Relaxed structures from a DFT study of Mo(PhEt)2 adsorbed on Mo(110) precovered with 4.6 CN per nm²

They can include metastable forms and reference structures, such as a clean host or a free molecule. Learned potentials proposed many of the starting structures, and made any amorphous part.

A slab (C24H20Mo101N8), relaxed in rev-vdW-DF2 with the first 50 atoms held:
153
Lattice="13.6343 0 0 -4.5448 12.8545 0 0 0 30" pbc="T T F"
Mo 0 0 6
Mo 2.727 0 6
Mo 5.454 0 6
Mo 8.181 0 6
Mo 10.907 0 6
Mo -0.909 2.571 6
Mo 1.818 2.571 6
Mo 4.545 2.571 6
Mo 7.272 2.571 6
Mo 9.998 2.571 6
Mo -1.818 5.142 6
Mo 0.909 5.142 6
Mo 3.636 5.142 6
Mo 6.363 5.142 6
Mo 9.089 5.142 6
Mo -2.727 7.713 6
Mo 0 7.713 6
Mo 2.727 7.713 6
Mo 5.454 7.713 6
Mo 8.181 7.713 6
Mo -3.636 10.284 6
Mo -0.909 10.284 6
Mo 1.818 10.284 6
Mo 4.545 10.284 6
Mo 7.272 10.284 6
Mo 0.909 1.286 8.226
Mo 3.636 1.286 8.226
Mo 6.363 1.286 8.226
Mo 9.089 1.286 8.226
Mo 11.816 1.286 8.226
Mo 0 3.856 8.226
Mo 2.727 3.856 8.226
Mo 5.454 3.856 8.226
Mo 8.181 3.856 8.226
Mo 10.907 3.856 8.226
Mo -0.909 6.427 8.226
Mo 1.818 6.427 8.226
Mo 4.545 6.427 8.226
Mo 7.272 6.427 8.226
Mo 9.999 6.427 8.226
Mo -1.818 8.998 8.226
Mo 0.909 8.998 8.226
Mo 3.636 8.998 8.226
Mo 6.363 8.998 8.226
Mo 9.089 8.998 8.226
Mo -2.727 11.569 8.226
Mo 0 11.569 8.226
Mo 2.727 11.569 8.226
Mo 5.454 11.569 8.226
Mo 8.181 11.569 8.226
Mo 2.766 0.016 10.426
Mo 1.804 2.546 10.418
Mo 9.979 2.546 10.415
Mo -0.9 2.598 10.446
Mo 6.346 5.118 10.448
Mo 11.792 5.126 10.449
Mo 3.656 5.154 10.436
Mo 0.015 7.721 10.443
Mo 5.496 7.725 10.441
Mo 8.189 7.727 10.403
Mo -3.616 10.319 10.425
Mo 1.815 10.316 10.411
Mo 4.516 10.272 10.423
Mo 9.06 12.826 10.429
Mo 5.473 0.004 10.459
Mo 4.542 2.564 10.489
Mo 7.264 2.576 10.463
Mo 9.064 5.161 10.505
Mo -2.726 7.713 10.544
Mo 2.729 7.704 10.469
Mo -0.913 10.264 10.458
Mo 7.266 10.287 10.527
Mo 6.355 12.846 10.462
Mo 3.633 12.851 10.472
Mo 0.915 5.131 10.57
Mo 0.907 1.248 12.534
Mo 0.924 9.004 12.54
Mo 3.632 8.997 12.545
Mo -2.707 11.554 12.538
Mo 3.636 1.228 12.62
Mo 9.064 1.294 12.625
Mo 11.815 1.319 12.562
Mo 2.771 3.835 12.597
Mo 8.255 3.761 12.635
Mo 10.842 3.858 12.591
Mo -0.92 6.421 12.637
Mo 4.512 6.446 12.584
Mo 9.049 9.008 12.59
Mo 5.397 11.535 12.622
Mo 6.367 1.22 12.685
Mo 5.527 3.868 12.723
Mo 7.226 6.401 12.696
Mo -1.811 9.008 12.715
Mo 6.276 9.007 12.659
Mo 2.732 11.485 12.684
Mo 0.034 11.596 12.654
Mo -0.052 3.795 12.797
Mo 8.201 11.642 12.842
Mo 9.957 6.44 12.851
Mo 1.85 6.466 12.852
C 1.3 2.857 13.981
C 0.517 7.427 14.038
C 9.535 10.692 14.016
C 6.81 12.554 13.994
N 10.301 0.439 14.059
N 2.356 2.132 14.065
N -1.337 4.724 14.13
N 4.171 4.717 14.105
C 7.015 4.959 14.084
C 3.159 5.491 14.055
C 11.265 5.472 14.055
C 8.636 7.45 14.068
N 7.571 8.167 14.073
N -3.053 9.97 14.127
N -0.509 8.177 14.152
N 7.009 3.8 14.544
C 4.758 0.203 14.666
H 3.847 0.755 14.932
C 0.167 11.592 14.926
C 6.015 0.918 14.985
H 4.742 10.913 15.014
C 7.237 0.159 15.121
C 1.413 10.872 15.123
H -0.781 11.088 15.137
H 6.02 1.994 15.184
C 2.683 11.561 15.237
H 3.444 8.78 15.314
H 1.369 9.797 15.303
H 8.159 0.689 15.369
C 3.934 10.867 15.772
H -2.355 12.644 16.071
C 3.749 9.41 16.172
H 4.698 8.998 16.544
H 4.305 11.456 16.628
Mo 1.147 12.448 16.747
H 0.843 0.657 16.822
C 1.759 0.09 17.038
H 2.986 9.293 16.957
H 2.908 1.899 17.322
H -3.084 12.029 17.57
C 2.729 0.948 17.852
C 4.072 0.327 18.168
H 5.117 2.232 18.169
H -1.156 11.095 18.218
C 5.217 1.157 18.342
C -0.305 11.764 18.352
C 6.501 0.617 18.61
H 7.368 1.274 18.684
C 0.96 11.219 18.686
H 2.248 1.221 18.809
H 1.066 10.138 18.795
C 2.104 12.056 18.761
H 3.088 11.625 18.952

A slab (C24H20Mo101N8, net moment 0.3 μB), relaxed in rev-vdW-DF2 with the first 50 atoms held:
153
Lattice="13.6343 0 0 -4.5448 12.8545 0 0 0 30" pbc="T T F"
Mo 0 0 6
Mo 2.727 0 6
Mo 5.454 0 6
Mo 8.181 0 6
Mo 10.907 0 6
Mo -0.909 2.571 6
Mo 1.818 2.571 6
Mo 4.545 2.571 6
Mo 7.272 2.571 6
Mo 9.998 2.571 6
Mo -1.818 5.142 6
Mo 0.909 5.142 6
Mo 3.636 5.142 6
Mo 6.363 5.142 6
Mo 9.089 5.142 6
Mo -2.727 7.713 6
Mo 0 7.713 6
Mo 2.727 7.713 6
Mo 5.454 7.713 6
Mo 8.181 7.713 6
Mo -3.636 10.284 6
Mo -0.909 10.284 6
Mo 1.818 10.284 6
Mo 4.545 10.284 6
Mo 7.272 10.284 6
Mo 0.909 1.286 8.226
Mo 3.636 1.286 8.226
Mo 6.363 1.286 8.226
Mo 9.089 1.286 8.226
Mo 11.816 1.286 8.226
Mo 0 3.856 8.226
Mo 2.727 3.856 8.226
Mo 5.454 3.856 8.226
Mo 8.181 3.856 8.226
Mo 10.907 3.856 8.226
Mo -0.909 6.427 8.226
Mo 1.818 6.427 8.226
Mo 4.545 6.427 8.226
Mo 7.272 6.427 8.226
Mo 9.999 6.427 8.226
Mo -1.818 8.998 8.226
Mo 0.909 8.998 8.226
Mo 3.636 8.998 8.226
Mo 6.363 8.998 8.226
Mo 9.089 8.998 8.226
Mo -2.727 11.569 8.226
Mo 0 11.569 8.226
Mo 2.727 11.569 8.226
Mo 5.454 11.569 8.226
Mo 8.181 11.569 8.226
Mo 0.01 0.018 10.437
Mo 8.19 0.011 10.403
Mo 4.518 2.55 10.447
Mo 1.843 2.598 10.432
Mo 10.018 2.596 10.447
Mo -1.804 5.146 10.407
Mo 0.931 5.132 10.446
Mo 6.366 5.166 10.421
Mo -0.011 7.688 10.416
Mo 5.429 7.699 10.426
Mo 8.213 7.737 10.447
Mo -0.887 10.294 10.436
Mo 1.804 10.258 10.415
Mo 7.263 10.258 10.445
Mo -1.832 12.82 10.422
Mo 12.72 2.558 10.461
Mo 3.644 5.132 10.501
Mo 9.065 5.12 10.451
Mo -2.718 7.71 10.47
Mo 2.726 7.72 10.453
Mo -3.628 10.282 10.524
Mo 4.548 10.299 10.513
Mo 0.927 12.852 10.505
Mo 7.264 2.58 10.556
Mo 6.371 12.851 10.576
Mo 0.938 1.255 12.531
Mo 7.241 6.447 12.546
Mo 3.644 1.285 12.578
Mo 9.071 1.272 12.624
Mo -0.011 3.849 12.576
Mo 5.413 3.88 12.601
Mo 10.925 3.878 12.58
Mo -0.838 6.38 12.636
Mo 1.8 6.41 12.634
Mo 10.024 6.382 12.583
Mo -1.789 9.009 12.624
Mo 0.908 8.961 12.55
Mo 6.373 8.98 12.596
Mo 8.243 11.533 12.619
Mo -0.04 11.557 12.646
Mo 2.757 11.586 12.583
Mo 8.179 3.938 12.746
Mo 4.5 6.512 12.671
Mo 3.665 8.97 12.701
Mo -2.642 11.56 12.672
Mo 6.349 1.263 12.799
Mo 2.615 3.882 12.836
Mo 9.111 8.905 12.798
Mo 5.497 11.543 12.818
Mo 11.868 1.315 12.874
C 13.236 0.347 14.039
C 5.034 2.198 14.043
C 10.516 2.261 14.046
C 5.785 5.596 14
C -2.102 7.257 13.973
C 7.819 9.846 14.041
C 2.324 9.881 13.986
N 1.272 10.627 14.007
N 7.672 0.34 14.136
N 3.984 2.924 14.084
N 9.464 2.991 14.079
N 6.832 4.859 14.103
N 10.479 7.996 14.094
N 6.788 10.59 14.143
N -3.895 12.461 14.096
C 4.17 12.46 14.069
H 0.013 4.151 14.588
H 1.334 6.18 14.601
C 1.137 3.973 14.757
C 1.96 5.225 14.769
H 0.79 2.065 15.803
C 1.409 2.964 15.771
C 2.979 5.377 15.798
H 3.541 6.311 15.822
H 0.097 8.157 15.862
H -1.527 6.284 16.242
C 2.536 3.105 16.616
C 3.337 4.291 16.634
H 1.537 9.954 16.76
Mo 1.108 4.853 16.925
H 2.416 8.42 16.896
H 5.36 3.808 17.016
H 5.395 6.298 17.006
C 0.24 8.233 16.955
C -0.897 5.964 17.077
H 11.807 4 17.212
H 2.771 2.306 17.324
H -0.617 8.832 17.318
C 1.538 8.976 17.259
C 4.547 4.353 17.535
C 0.121 6.848 17.549
C -1.067 4.668 17.622
C 5.036 5.754 17.893
H 1.664 9.157 18.337
H 4.237 6.35 18.361
H 4.333 3.778 18.451
H 5.876 5.695 18.599
C 0.96 6.386 18.613
C -0.199 4.218 18.663
H 1.764 7.024 18.982
H -0.297 3.207 19.061
C 0.795 5.094 19.176
H 1.462 4.758 19.972

A slab (C24H20Mo101N8), relaxed in rev-vdW-DF2 with the first 50 atoms held:
153
Lattice="13.6343 0 0 -4.5448 12.8545 0 0 0 30" pbc="T T F"
Mo 0 0 6
Mo 2.727 0 6
Mo 5.454 0 6
Mo 8.181 0 6
Mo 10.907 0 6
Mo -0.909 2.571 6
Mo 1.818 2.571 6
Mo 4.545 2.571 6
Mo 7.272 2.571 6
Mo 9.998 2.571 6
Mo -1.818 5.142 6
Mo 0.909 5.142 6
Mo 3.636 5.142 6
Mo 6.363 5.142 6
Mo 9.089 5.142 6
Mo -2.727 7.713 6
Mo 0 7.713 6
Mo 2.727 7.713 6
Mo 5.454 7.713 6
Mo 8.181 7.713 6
Mo -3.636 10.284 6
Mo -0.909 10.284 6
Mo 1.818 10.284 6
Mo 4.545 10.284 6
Mo 7.272 10.284 6
Mo 0.909 1.286 8.226
Mo 3.636 1.286 8.226
Mo 6.363 1.286 8.226
Mo 9.089 1.286 8.226
Mo 11.816 1.286 8.226
Mo 0 3.856 8.226
Mo 2.727 3.856 8.226
Mo 5.454 3.856 8.226
Mo 8.181 3.856 8.226
Mo 10.907 3.856 8.226
Mo -0.909 6.427 8.226
Mo 1.818 6.427 8.226
Mo 4.545 6.427 8.226
Mo 7.272 6.427 8.226
Mo 9.999 6.427 8.226
Mo -1.818 8.998 8.226
Mo 0.909 8.998 8.226
Mo 3.636 8.998 8.226
Mo 6.363 8.998 8.226
Mo 9.089 8.998 8.226
Mo -2.727 11.569 8.226
Mo 0 11.569 8.226
Mo 2.727 11.569 8.226
Mo 5.454 11.569 8.226
Mo 8.181 11.569 8.226
Mo 0.015 0.018 10.431
Mo 5.454 0.019 10.432
Mo 1.823 2.605 10.409
Mo 4.526 2.568 10.414
Mo 9.992 2.562 10.392
Mo 0.905 5.121 10.445
Mo -1.784 5.16 10.42
Mo 0.024 7.741 10.441
Mo 5.436 7.685 10.447
Mo 8.194 7.729 10.433
Mo 10.902 7.694 10.44
Mo 1.799 10.255 10.444
Mo 4.56 10.304 10.448
Mo 7.255 10.274 10.435
Mo 3.617 12.821 10.429
Mo 7.278 2.569 10.502
Mo 12.694 2.573 10.532
Mo 6.367 5.14 10.474
Mo 9.101 5.133 10.504
Mo 3.648 5.152 10.482
Mo 2.729 7.706 10.472
Mo -0.913 10.28 10.478
Mo 9.991 10.286 10.513
Mo -1.811 12.846 10.471
Mo 10.902 -0.001 10.584
Mo 0.907 1.233 12.505
Mo -0.886 6.446 12.538
Mo 3.644 1.323 12.598
Mo 6.272 1.28 12.624
Mo 9.085 1.323 12.601
Mo 2.731 3.8 12.645
Mo 5.435 3.832 12.608
Mo 10.882 3.837 12.584
Mo 1.809 6.4 12.598
Mo 7.316 6.44 12.62
Mo 9.997 6.478 12.646
Mo -1.847 8.983 12.634
Mo 6.396 8.976 12.551
Mo 3.669 9.056 12.598
Mo 8.199 11.528 12.62
Mo 0.003 11.61 12.609
Mo 2.684 11.557 12.556
Mo 0.08 3.859 12.748
Mo 8.169 3.867 12.727
Mo 9.116 8.936 12.675
Mo 11.838 1.278 12.824
Mo 4.574 6.457 12.767
Mo 0.904 9 12.817
Mo -2.683 11.575 12.772
Mo 5.398 11.492 12.893
N 7.546 0.414 14.027
C -1.289 4.818 13.973
C 5.851 5.501 14.009
N 11.282 5.544 14.013
C 2.237 8.078 13.998
C -0.391 9.936 14.027
C 6.795 10.55 14.045
C -3.968 12.505 14.039
C 4.041 12.508 14.01
N 13.179 0.391 14.142
C 10.512 2.218 14.074
N 9.47 2.954 14.126
N 6.881 4.748 14.131
N 3.291 7.357 14.094
N 7.855 9.826 14.107
N -1.429 10.665 14.176
H 0.658 3.15 14.641
H 2.639 1.662 14.712
C 1.67 3.664 14.767
C 2.825 2.736 14.94
H 5.71 2.231 15.212
H 0.82 5.578 15.448
H 4.134 0.23 15.451
C 1.67 4.899 15.545
C 3.874 3.042 15.897
C 5.047 2.12 16.099
H 5.652 0.054 16.334
C 4.723 0.64 16.288
C 2.781 5.229 16.353
C 3.85 4.314 16.534
H 13.022 1.443 16.557
H 2.781 6.174 16.899
H 5.634 2.491 16.954
Mo 1.879 3.213 16.978
H 4.154 0.473 17.214
H 4.656 4.567 17.227
H 1.417 0.187 17.34
C 0.034 1.873 17.325
H -1.098 3.726 17.478
C 1.187 1.166 17.763
C -0.238 3.163 17.847
C 2.047 1.75 18.736
C 0.638 3.747 18.809
H 2.94 1.212 19.064
H 0.435 4.752 19.187
C 1.787 3.043 19.274
H 3.707 3.282 20.187
H 2.683 4.725 20.246
C 2.672 3.627 20.343
C 2.198 3.233 21.749
H 2.201 2.14 21.871
H 1.173 3.587 21.932
H 2.852 3.664 22.519

A slab (C24H20Mo101N8), relaxed in rev-vdW-DF2 with the first 50 atoms held:
153
Lattice="13.6343 0 0 -4.5448 12.8545 0 0 0 30" pbc="T T F"
Mo 0 0 6
Mo 2.727 0 6
Mo 5.454 0 6
Mo 8.181 0 6
Mo 10.907 0 6
Mo -0.909 2.571 6
Mo 1.818 2.571 6
Mo 4.545 2.571 6
Mo 7.272 2.571 6
Mo 9.998 2.571 6
Mo -1.818 5.142 6
Mo 0.909 5.142 6
Mo 3.636 5.142 6
Mo 6.363 5.142 6
Mo 9.089 5.142 6
Mo -2.727 7.713 6
Mo 0 7.713 6
Mo 2.727 7.713 6
Mo 5.454 7.713 6
Mo 8.181 7.713 6
Mo -3.636 10.284 6
Mo -0.909 10.284 6
Mo 1.818 10.284 6
Mo 4.545 10.284 6
Mo 7.272 10.284 6
Mo 0.909 1.286 8.226
Mo 3.636 1.286 8.226
Mo 6.363 1.286 8.226
Mo 9.089 1.286 8.226
Mo 11.816 1.286 8.226
Mo 0 3.856 8.226
Mo 2.727 3.856 8.226
Mo 5.454 3.856 8.226
Mo 8.181 3.856 8.226
Mo 10.907 3.856 8.226
Mo -0.909 6.427 8.226
Mo 1.818 6.427 8.226
Mo 4.545 6.427 8.226
Mo 7.272 6.427 8.226
Mo 9.999 6.427 8.226
Mo -1.818 8.998 8.226
Mo 0.909 8.998 8.226
Mo 3.636 8.998 8.226
Mo 6.363 8.998 8.226
Mo 9.089 8.998 8.226
Mo -2.727 11.569 8.226
Mo 0 11.569 8.226
Mo 2.727 11.569 8.226
Mo 5.454 11.569 8.226
Mo 8.181 11.569 8.226
Mo 0.002 0.014 10.436
Mo 5.469 0.031 10.413
Mo 1.826 2.601 10.398
Mo 4.523 2.575 10.426
Mo 10.017 2.588 10.441
Mo 0.917 5.132 10.43
Mo 9.065 5.109 10.436
Mo -1.789 5.157 10.415
Mo 5.431 7.692 10.444
Mo 8.199 7.729 10.449
Mo 10.899 7.693 10.43
Mo -0.896 10.303 10.43
Mo 1.796 10.252 10.438
Mo 4.556 10.309 10.443
Mo 3.628 12.837 10.432
Mo 7.277 2.566 10.511
Mo 12.71 2.56 10.465
Mo 3.638 5.148 10.507
Mo 6.354 5.141 10.47
Mo -0.001 7.721 10.525
Mo 2.721 7.706 10.488
Mo 7.26 10.268 10.451
Mo 9.996 10.281 10.545
Mo -1.826 12.844 10.456
Mo 6.357 12.851 10.599
Mo 0.927 1.258 12.503
Mo 10.026 6.422 12.54
Mo 2.683 11.575 12.541
Mo 3.657 1.317 12.552
Mo 6.264 1.281 12.637
Mo 9.053 1.308 12.625
Mo 5.429 3.818 12.634
Mo 0.015 3.877 12.582
Mo 10.925 3.886 12.573
Mo 7.284 6.441 12.587
Mo -1.831 8.995 12.627
Mo 6.378 8.984 12.567
Mo 3.677 9.059 12.594
Mo -0.037 11.609 12.558
Mo 2.7 3.771 12.679
Mo 8.199 3.908 12.709
Mo -0.868 6.357 12.67
Mo 1.788 6.36 12.666
Mo 8.192 11.548 12.658
Mo -2.702 11.603 12.722
Mo 4.564 6.454 12.773
Mo 9.065 8.906 12.758
Mo 0.935 9.061 12.818
Mo 11.842 1.34 12.858
Mo 5.383 11.512 12.893
C 13.199 0.417 14.038
C 10.501 2.282 14.05
C 5.85 5.502 14.013
C -2.163 7.247 14.01
C 2.24 8.106 13.994
C -0.385 9.99 14.036
C 4.008 12.505 14.028
N 7.514 0.409 14.071
N 9.458 3.009 14.131
N 6.889 4.756 14.112
N 3.292 7.381 14.075
N 10.429 7.993 14.112
N 7.81 9.862 14.141
C 6.753 10.581 14.058
N -1.434 10.704 14.148
N -3.952 12.524 14.15
H 0.246 3.504 14.573
C 1.268 4.012 14.714
H 2.23 2.022 14.847
H 4.125 0.785 15.089
C 2.362 3.085 15.078
H 0.347 5.943 15.283
C 1.213 5.289 15.428
H 5.395 2.829 15.632
C 3.399 3.474 16.004
C 4.27 1.067 16.152
C 4.556 2.556 16.307
C 2.279 5.672 16.285
H 5.123 0.468 16.501
H 12.442 2.061 16.529
C 3.351 4.783 16.558
H 3.367 0.758 16.699
H 2.247 6.648 16.772
Mo 1.35 3.724 16.993
C -0.561 2.496 17.308
H 4.91 2.776 17.328
H 12.017 4.4 17.334
H 4.133 5.088 17.258
H 0.722 0.74 17.468
C 0.531 1.75 17.839
C -0.804 3.815 17.767
C 0.054 4.398 18.741
H 2.803 0.706 18.778
C 1.381 2.308 18.838
H -0.111 5.424 19.071
C 1.14 3.644 19.27
C 2.477 1.494 19.473
H 3.352 2.139 19.658
H 1.8 4.093 20.015
H 1.153 0.192 20.619
C 2.011 0.858 20.79
H 2.818 0.266 21.243
H 1.702 1.627 21.513

A slab (C24H20Mo101N8, net moment 0.5 μB), relaxed in rev-vdW-DF2 with the first 50 atoms held:
153
Lattice="13.6343 0 0 -4.5448 12.8545 0 0 0 30" pbc="T T F"
Mo 0 0 6
Mo 2.727 0 6
Mo 5.454 0 6
Mo 8.181 0 6
Mo 10.907 0 6
Mo -0.909 2.571 6
Mo 1.818 2.571 6
Mo 4.545 2.571 6
Mo 7.272 2.571 6
Mo 9.998 2.571 6
Mo -1.818 5.142 6
Mo 0.909 5.142 6
Mo 3.636 5.142 6
Mo 6.363 5.142 6
Mo 9.089 5.142 6
Mo -2.727 7.713 6
Mo 0 7.713 6
Mo 2.727 7.713 6
Mo 5.454 7.713 6
Mo 8.181 7.713 6
Mo -3.636 10.284 6
Mo -0.909 10.284 6
Mo 1.818 10.284 6
Mo 4.545 10.284 6
Mo 7.272 10.284 6
Mo 0.909 1.286 8.226
Mo 3.636 1.286 8.226
Mo 6.363 1.286 8.226
Mo 9.089 1.286 8.226
Mo 11.816 1.286 8.226
Mo 0 3.856 8.226
Mo 2.727 3.856 8.226
Mo 5.454 3.856 8.226
Mo 8.181 3.856 8.226
Mo 10.907 3.856 8.226
Mo -0.909 6.427 8.226
Mo 1.818 6.427 8.226
Mo 4.545 6.427 8.226
Mo 7.272 6.427 8.226
Mo 9.999 6.427 8.226
Mo -1.818 8.998 8.226
Mo 0.909 8.998 8.226
Mo 3.636 8.998 8.226
Mo 6.363 8.998 8.226
Mo 9.089 8.998 8.226
Mo -2.727 11.569 8.226
Mo 0 11.569 8.226
Mo 2.727 11.569 8.226
Mo 5.454 11.569 8.226
Mo 8.181 11.569 8.226
Mo 0.016 0.01 10.426
Mo 8.178 0.002 10.393
Mo 4.549 2.57 10.387
Mo 10.014 2.607 10.423
Mo 12.71 2.552 10.429
Mo 2.739 7.734 10.429
Mo 5.451 7.695 10.426
Mo 1.788 10.258 10.423
Mo 10.893 0.007 10.51
Mo 1.824 2.567 10.473
Mo 7.28 2.565 10.545
Mo 0.916 5.137 10.465
Mo 3.642 5.138 10.473
Mo 6.375 5.141 10.467
Mo 9.077 5.122 10.457
Mo -1.792 5.169 10.453
Mo -2.724 7.711 10.474
Mo -0.017 7.68 10.452
Mo 8.199 7.735 10.464
Mo -0.895 10.303 10.456
Mo 4.534 10.295 10.51
Mo 7.263 10.29 10.476
Mo 9.984 10.26 10.466
Mo -1.813 12.844 10.467
Mo 0.918 12.849 10.544
Mo 0.858 1.273 12.64
Mo 9.079 1.254 12.594
Mo 11.884 1.292 12.639
Mo 3.639 1.35 12.619
Mo 0.023 3.81 12.597
Mo 2.759 3.834 12.649
Mo 5.393 3.833 12.626
Mo 10.938 3.865 12.558
Mo 1.867 6.421 12.597
Mo 9.989 6.381 12.606
Mo 4.537 6.483 12.637
Mo 7.271 6.473 12.585
Mo 3.651 8.934 12.639
Mo -1.779 9.024 12.606
Mo 0.91 8.966 12.558
Mo 6.327 8.997 12.621
Mo -2.769 11.557 12.586
Mo 2.752 11.591 12.594
Mo 8.171 11.603 12.621
Mo 6.285 1.341 12.716
Mo 5.446 11.575 12.745
Mo -0.878 6.406 12.844
Mo 9.089 8.996 12.784
Mo 8.206 3.912 12.88
Mo -0.046 11.528 12.88
C 7.598 0.413 14.014
N 10.605 2.163 14.043
C 9.571 2.925 14.016
C 6.8 4.841 14.007
C 0.478 5.444 14.006
C -2.212 7.35 14.011
N 2.403 9.847 14.043
C 7.778 9.926 14.018
C 1.339 10.568 14.014
C -1.388 12.546 14.01
N 2.121 0.456 14.088
N 1.526 4.701 14.111
N 5.739 5.573 14.066
N 10.379 8.086 14.109
N 6.736 10.664 14.132
N 4.102 12.526 14.12
H 2.774 2.423 15.711
C 3.732 2.759 16.112
H 4.568 0.753 16.175
H 3.15 4.856 16.196
H 1.812 12.287 16.245
H 7.884 1.402 16.402
C 4.755 1.806 16.387
C 3.941 4.134 16.402
C 6.004 2.211 16.942
C 5.176 4.552 16.962
C 7.132 1.24 17.197
C 6.194 3.596 17.227
H 5.344 5.606 17.186
C 2.197 12.62 17.22
H 3.075 11.998 17.447
H 7.14 3.923 17.663
H 1.424 12.416 17.976
H 7.627 1.522 18.142
Mo 4.291 2.94 18.321
H 1.651 1.517 18.877
H 1.578 4.012 19.198
C 2.487 2.031 19.354
C 2.446 3.443 19.535
H 3.682 0.221 19.574
C 3.641 1.298 19.749
C 3.556 4.112 20.123
H 6.097 0.284 20.166
H 3.541 5.197 20.238
C 4.77 1.957 20.326
C 4.708 3.372 20.51
H 6.875 1.79 20.668
C 5.968 1.177 20.797
H 5.572 3.894 20.927
C 5.829 0.757 22.267
H 4.941 0.123 22.412
H 6.711 0.19 22.598
H 5.722 1.636 22.919

A slab (C24H20Mo101N8), relaxed in rev-vdW-DF2 with the first 50 atoms held:
153
Lattice="13.6343 0 0 -4.5448 12.8545 0 0 0 30" pbc="T T F"
Mo 0 0 6
Mo 2.727 0 6
Mo 5.454 0 6
Mo 8.181 0 6
Mo 10.907 0 6
Mo -0.909 2.571 6
Mo 1.818 2.571 6
Mo 4.545 2.571 6
Mo 7.272 2.571 6
Mo 9.998 2.571 6
Mo -1.818 5.142 6
Mo 0.909 5.142 6
Mo 3.636 5.142 6
Mo 6.363 5.142 6
Mo 9.089 5.142 6
Mo -2.727 7.713 6
Mo 0 7.713 6
Mo 2.727 7.713 6
Mo 5.454 7.713 6
Mo 8.181 7.713 6
Mo -3.636 10.284 6
Mo -0.909 10.284 6
Mo 1.818 10.284 6
Mo 4.545 10.284 6
Mo 7.272 10.284 6
Mo 0.909 1.286 8.226
Mo 3.636 1.286 8.226
Mo 6.363 1.286 8.226
Mo 9.089 1.286 8.226
Mo 11.816 1.286 8.226
Mo 0 3.856 8.226
Mo 2.727 3.856 8.226
Mo 5.454 3.856 8.226
Mo 8.181 3.856 8.226
Mo 10.907 3.856 8.226
Mo -0.909 6.427 8.226
Mo 1.818 6.427 8.226
Mo 4.545 6.427 8.226
Mo 7.272 6.427 8.226
Mo 9.999 6.427 8.226
Mo -1.818 8.998 8.226
Mo 0.909 8.998 8.226
Mo 3.636 8.998 8.226
Mo 6.363 8.998 8.226
Mo 9.089 8.998 8.226
Mo -2.727 11.569 8.226
Mo 0 11.569 8.226
Mo 2.727 11.569 8.226
Mo 5.454 11.569 8.226
Mo 8.181 11.569 8.226
Mo 0.004 0.012 10.376
Mo 5.45 0.006 10.446
Mo 9.973 2.542 10.435
Mo 1.829 2.564 10.388
Mo 7.276 2.571 10.45
Mo -1.818 5.142 10.397
Mo 3.625 5.135 10.382
Mo 0.02 7.746 10.434
Mo 5.451 7.705 10.376
Mo -0.907 10.274 10.447
Mo 1.824 10.316 10.424
Mo 7.27 10.294 10.375
Mo 3.605 12.841 10.422
Mo 10.915 0.004 10.527
Mo 4.554 2.567 10.488
Mo 6.355 5.144 10.489
Mo 9.096 5.151 10.491
Mo 2.733 7.706 10.521
Mo 8.175 7.724 10.498
Mo 10.9 7.705 10.489
Mo 4.545 10.275 10.495
Mo 9.986 10.29 10.487
Mo -1.808 12.846 10.487
Mo -0.91 2.575 10.578
Mo 0.905 5.144 10.58
Mo 0.955 1.269 12.575
Mo 9.063 1.312 12.57
Mo 2.757 3.822 12.581
Mo 5.514 3.841 12.629
Mo 10.888 3.943 12.593
Mo -0.995 6.424 12.593
Mo 4.556 6.432 12.557
Mo 0.895 8.997 12.572
Mo 6.36 9.002 12.558
Mo -2.688 11.518 12.617
Mo 2.715 11.544 12.634
Mo 8.168 11.56 12.555
Mo 3.723 1.23 12.712
Mo 6.382 1.259 12.685
Mo 8.114 3.904 12.697
Mo 7.315 6.412 12.721
Mo 9.925 6.488 12.727
Mo -1.894 9.046 12.689
Mo 3.608 9.035 12.658
Mo 9.097 8.973 12.692
Mo 0.024 11.556 12.671
Mo 5.373 11.598 12.679
Mo 11.802 1.305 12.816
Mo 1.793 6.436 12.822
Mo -0.011 3.866 12.878
C 13.161 0.329 13.999
C 1.336 2.909 14.027
C 9.39 2.985 14.011
N 4.212 4.726 14.023
C 3.169 5.483 14
C 5.968 7.354 13.994
N 4.916 8.102 14.027
C -0.599 8.159 14.006
N 7.766 9.943 14.03
C 6.704 10.676 13.979
N -3.963 12.443 14.005
N 2.383 2.17 14.079
N 10.432 2.24 14.064
C -1.373 4.83 14.085
N 11.217 5.569 14.13
N 0.452 7.422 14.069
C 5.055 1.174 14.83
C -0.369 12.822 14.808
H 4.67 12.61 14.894
C 0.254 11.502 15.011
H 3.128 0.071 15.087
C 6.5 1.009 15.091
H 4.621 2.128 15.131
C 1.702 11.384 15.148
H -0.376 10.632 15.212
C 2.55 12.548 15.294
H 7.078 1.895 15.363
H 2.102 10.396 15.378
H 4.309 10.301 15.8
C 3.986 12.463 15.765
H 8.718 0.481 16.415
C 4.377 11.17 16.471
H -2.601 11.454 16.52
H 5.424 11.232 16.8
Mo 0.837 12.777 16.756
H -4.127 12.117 17.117
H 2.05 1.093 17.162
H 3.743 10.985 17.351
C -3.095 11.881 17.407
C 2.16 0.284 17.905
H 4.005 2.285 18.105
C 3.631 0.133 18.222
H -3.138 11.099 18.18
C 4.455 1.308 18.297
H -0.896 10.814 18.373
C -0.303 11.726 18.455
C 5.835 1.217 18.61
H 6.444 2.122 18.653
C 1.094 11.621 18.693
H 1.654 0.651 18.817
H 1.549 10.637 18.819
C 1.896 12.801 18.775
H 2.969 12.725 18.957
